Relaxed structures: CsTaSBr4

Films of CsTaSBr4 with (100) faces were cut to different thicknesses. Each has the bulk's composition, and bare surfaces. Indices refer to the conventional cell of the ordered crystal (C2). The in-plane lattice was held at the bulk's, and all atoms relaxed.

The (100) surface of CsTaSBr4 (C2), 5.6 Å film, relaxed in PBEsol (VASP):
7
Lattice="5.0976 0 0 0 7.5535 0 0 0 16.6071" pbc="T T F"
Br 0.041 3.448 6.538
Br 0.041 7.491 6.538
S 2.529 1.693 8.304
Ta 4.703 1.693 8.304
Cs 2.559 5.47 8.304
Br 0.041 3.448 10.069
Br 0.041 7.491 10.069

The (100) surface of CsTaSBr4 (C2), 11.3 Å film, relaxed in PBEsol (VASP):
14
Lattice="5.0976 0 0 0 7.5535 0 0 0 22.2419" pbc="T T F"
Br 0.037 7.531 6.397
Br 0.045 3.5 6.461
S 2.528 1.715 8.194
Ta 4.702 1.702 8.179
Cs 2.559 5.498 8.256
Br 0.037 7.498 9.927
Br 0.046 3.447 9.982
Br 2.586 1.357 12.315
Br 2.595 5.408 12.26
Cs 0.011 3.358 13.986
S 5.077 7.14 14.048
Ta 2.153 7.154 14.063
Br 2.586 1.324 15.845
Br 2.594 5.355 15.781

The (100) surface of CsTaSBr4 (C2), 16.9 Å film, relaxed in PBEsol (VASP):
21
Lattice="5.0976 0 0 0 7.5535 0 0 0 27.8767" pbc="T T F"
Br 0.036 0.008 6.291
Br 0.043 3.53 6.352
S 2.527 1.746 8.088
Ta 4.701 1.734 8.073
Cs 2.558 5.529 8.139
Br 0.037 7.53 9.821
Br 0.045 3.478 9.874
Br 2.595 5.44 12.128
Br 2.592 1.401 12.229
Cs 0.014 3.386 13.938
Ta 2.155 7.162 13.938
S 5.079 7.162 13.938
Br 2.592 5.37 15.648
Br 2.595 1.331 15.748
Br 0.045 3.293 18.003
Br 0.037 6.795 18.056
Cs 2.558 1.242 19.738
S 2.527 5.025 19.789
Ta 4.701 5.038 19.804
Br 0.043 3.241 21.525
Br 0.036 6.764 21.585
